Relaxed crystal structures

Cs2S (Pnma), relaxed in PBE:
{"group": "Pnma", "cell": {"a": 8.797, "b": 5.461, "c": 10.566}, "sites": [["S", "4c", 0.2445, 0.25, 0.1047], ["Cs", "4c", 0.1424, 0.25, 0.4214], ["Cs", "4c", 0.0168, 0.25, 0.8346]]}

Cs4S (Pm-3m), relaxed in PBE:
{"group": "Pm-3m", "cell": {"a": 7.114}, "sites": [["Cs", "1a", 0, 0, 0], ["S", "1b", 0.5, 0.5, 0.5], ["Cs", "3c", 0, 0.5, 0.5]]}

Cs3NaS (Pm-3m), relaxed in PBE:
{"group": "Pm-3m", "cell": {"a": 6.874}, "sites": [["Na", "1a", 0, 0, 0], ["S", "1b", 0.5, 0.5, 0.5], ["Cs", "3c", 0, 0.5, 0.5]]}

Cs4S (P63/mmc), relaxed in PBE:
{"group": "P6_3/mmc", "cell": {"a": 10.824, "c": 8.919}, "sites": [["S", "2a", 0, 0, 0], ["Cs", "2d", "1/3", "2/3", 0.75], ["Cs", "6h", 0.1337, 0.2674, 0.25]]}

Cs3NaS (P63/mmc), relaxed in PBE:
{"group": "P6_3/mmc", "cell": {"a": 9.706, "c": 8.777}, "sites": [["S", "2a", 0, 0, 0], ["Na", "2d", "1/3", "2/3", 0.75], ["Cs", "6h", 0.1488, 0.2976, 0.25]]}

CsS (Immm), relaxed in PBE:
{"group": "Immm", "cell": {"a": 5.259, "b": 9.059, "c": 7.401}, "sites": [["Cs", "4g", 0, 0.2704, 0], ["S", "4i", 0, 0, 0.356]]}

Cs3AgS (Pm-3m), relaxed in PBE:
{"group": "Pm-3m", "cell": {"a": 6.727}, "sites": [["Ag", "1a", 0, 0, 0], ["S", "1b", 0.5, 0.5, 0.5], ["Cs", "3c", 0, 0.5, 0.5]]}

CsAg (Pm-3m), relaxed in PBE:
{"group": "Pm-3m", "cell": {"a": 4.532}, "sites": [["Cs", "1a", 0, 0, 0], ["Ag", "1b", 0.5, 0.5, 0.5]]}

Cs6Te2S (Immm), relaxed in PBE:
{"group": "Immm", "cell": {"a": 6.184, "b": 18.457, "c": 8.778}, "sites": [["S", "2a", 0, 0, 0], ["Te", "4g", 0, 0.3358, 0], ["Cs", "4j", 0.5, 0, 0.2301], ["Cs", "8l", 0, 0.1585, 0.2393]]}

Cs6Te2S (P42/mnm), relaxed in PBE:
{"group": "P4_2/mnm", "cell": {"a": 8.325, "c": 17.532}, "sites": [["S", "2a", 0, 0, 0], ["Te", "4e", 0, 0, 0.3346], ["Cs", "4f", 0.2951, 0.2951, 0], ["Cs", "8j", 0.3202, 0.3202, 0.3439]]}

Cs6Te2S (P-3m1), relaxed in PBE:
{"group": "P-3m1", "cell": {"a": 6.194, "c": 15.127}, "sites": [["S", "1a", 0, 0, 0], ["Te", "2d", "1/3", "2/3", 0.3236], ["Cs", "2d", "1/3", "2/3", 0.0681], ["Cs", "2c", 0, 0, 0.2315], ["Cs", "2d", "1/3", "2/3", 0.5848]]}
